Relaxed crystal structures

SiBr3F (Pnma), relaxed in r2SCAN+D4:
{"group": "Pnma", "cell": {"a": 8.989, "b": 10.171, "c": 6.818}, "sites": [["Si", "4c", 0.0553, 0.25, 0.1019], ["Br", "4c", 0.1925, 0.25, 0.838], ["Br", "8d", 0.0918, 0.0725, 0.2749], ["F", "4c", 0.387, 0.25, 0.4652]]}

SiF4 (I-43m), relaxed in r2SCAN+D4:
{"group": "I-43m", "cell": {"a": 5.285}, "sites": [["Si", "2a", 0, 0, 0], ["F", "8c", 0.1705, 0.1705, 0.1705]]}

SiClF3 (R3m), relaxed in r2SCAN+D4:
{"group": "R3m", "cell": {"a": 7.894, "c": 5.56}, "sites": [["Si", "3a", 0, 0, 0], ["Cl", "3a", 0, 0, 0.3581], ["F", "9b", 0.1068, 0.8932, 0.8977]]}

SiF3 (C2/m), relaxed in r2SCAN+D4:
{"group": "C2/m", "cell": {"a": 4.816, "b": 7.961, "c": 6.258, "beta": 101.73}, "sites": [["Si", "4i", 0.067, 0, 0.3307], ["F", "4i", 0.8007, 0, 0.138], ["F", "8j", 0.2563, 0.1575, 0.3059]]}

Si2ClF7 (R3m), relaxed in r2SCAN+D4:
{"group": "R3m", "cell": {"a": 7.8, "c": 10.226}, "sites": [["Si", "3a", 0, 0, 0], ["F", "3a", 0, 0, 0.1526], ["F", "9b", 0.8917, 0.1083, 0.9472], ["Si", "3a", 0, 0, 0.4689], ["Cl", "3a", 0, 0, 0.6636], ["F", "9b", 0.8914, 0.1086, 0.4153]]}

Si2OF6 (C2/m), relaxed in r2SCAN+D4:
{"group": "C2/m", "cell": {"a": 4.959, "b": 7.769, "c": 7.024, "beta": 109.11}, "sites": [["Si", "4i", 0.0815, 0, 0.2996], ["F", "4i", 0.8085, 0, 0.1089], ["F", "8j", 0.2682, 0.1616, 0.2946], ["O", "2c", 0, 0, 0.5]]}

Si3F10 (Cm), relaxed in r2SCAN+D4:
{"group": "Cm", "cell": {"a": 4.869, "b": 7.875, "c": 10.79, "beta": 111.55}, "sites": [["Si", "2a", 0.0315, 0, 0.898], ["Si", "2a", 0.9738, 0, 0.104], ["Si", "2a", 0.801, 0, 0.4943], ["F", "4b", 0.215, 0.1592, 0.8845], ["F", "4b", 0.7918, 0.1593, 0.1184], ["F", "2a", 0.726, 0, 0.7783], ["F", "2a", 0.2817, 0, 0.2222], ["F", "4b", 0.611, 0.1606, 0.4916], ["F", "2a", 0.0834, 0, 0.6241], ["F", "2a", 0.8987, 0, 0.3719]]}

Si2F7 (C2/m), relaxed in r2SCAN+D4:
{"group": "C2/m", "cell": {"a": 4.853, "b": 7.845, "c": 14.166, "beta": 94.93}, "sites": [["Si", "4i", 0.0948, 0, 0.9268], ["Si", "4i", 0.0993, 0, 0.641], ["F", "8j", 0.2875, 0.1596, 0.9167], ["F", "4i", 0.8637, 0, 0.8419], ["F", "8j", 0.9112, 0.1613, 0.6425], ["F", "4i", 0.3145, 0, 0.7295], ["F", "4i", 0.2575, 0, 0.5496]]}
